Trigonal Sc2GeAt2 from first principles

The starting structure is a guess, made by putting other elements into another crystal's structure, with its cell estimated from like compounds, by learned potentials and a fit to DFT's volumes.

How was it computed?
The geometry is from r2SCAN+D3(BJ) (VASP, 500 eV cutoff) under symmetry constraints. Single-point runs followed with the hybrid HSE06+D3(BJ) (VASP). Values from rev-vdW-DF2 (VASP) follow a separate relaxation.

Computing times, on virtual CPUs of a shared Intel Xeon server
Method | k-points | One run
r2SCAN+D3(BJ) (VASP) | 10×10×10 | 5.9 min on 2 CPUs
rev-vdW-DF2 (VASP) | 10×10×10 | 2 min on 4 CPUs
r2SCAN+rVV10 (VASP) | 10×10×10 | 8.4 min on 2 CPUs
OFR2 (VASP) | 10×10×10 | 4.6 min on 2 CPUs
HSE06+D3(BJ) (VASP) | 8×8×8 | 43 min on 16 CPUs
One run is the wall time to compute the 5-atom cell from scratch, at fixed geometry with those k-points, plus any analysis of its bands, orbitals and charges, which differs between methods. HSE06+D3(BJ) (VASP) takes its exact exchange from every second k-point along each axis.

Spin-orbit coupling splits the 6p bands of At by 2 eV or more, so the gaps, masses and densities of states of a method without it are rough. The density of states is a broadened average over interpolated bands, and can be 20% or more from the value at the Fermi level itself.

Where are the atoms?
The crystal is trigonal (R-3m). Its primitive cell in POSCAR format:
Sc2GeAt2
1.0
-2.026 -3.5092 0
-4.0521 0 0
2.026 -1.1697 -10.4446
Sc Ge At
2 1 2
Direct
0.3788 0.2424 0.8636
0.6212 0.7576 0.1364
0 0 0
0.2239 0.5522 0.3284
0.7761 0.4478 0.6716

What does the calculation predict?
Property | Method and value
Band gap (eV) | r2SCAN+D3(BJ) gives 0.15, HSE06+D3(BJ) gives 0.46, rev-vdW-DF2 gives 0.00
Formation energy (eV/atom) | r2SCAN+D3(BJ) gives −1.261, rev-vdW-DF2 gives −1.098
Volume per atom (Å³) | r2SCAN+D3(BJ) gives 29.70, rev-vdW-DF2 gives 29.46
Density of states at E_F (states/eV per atom) | rev-vdW-DF2 gives 0.17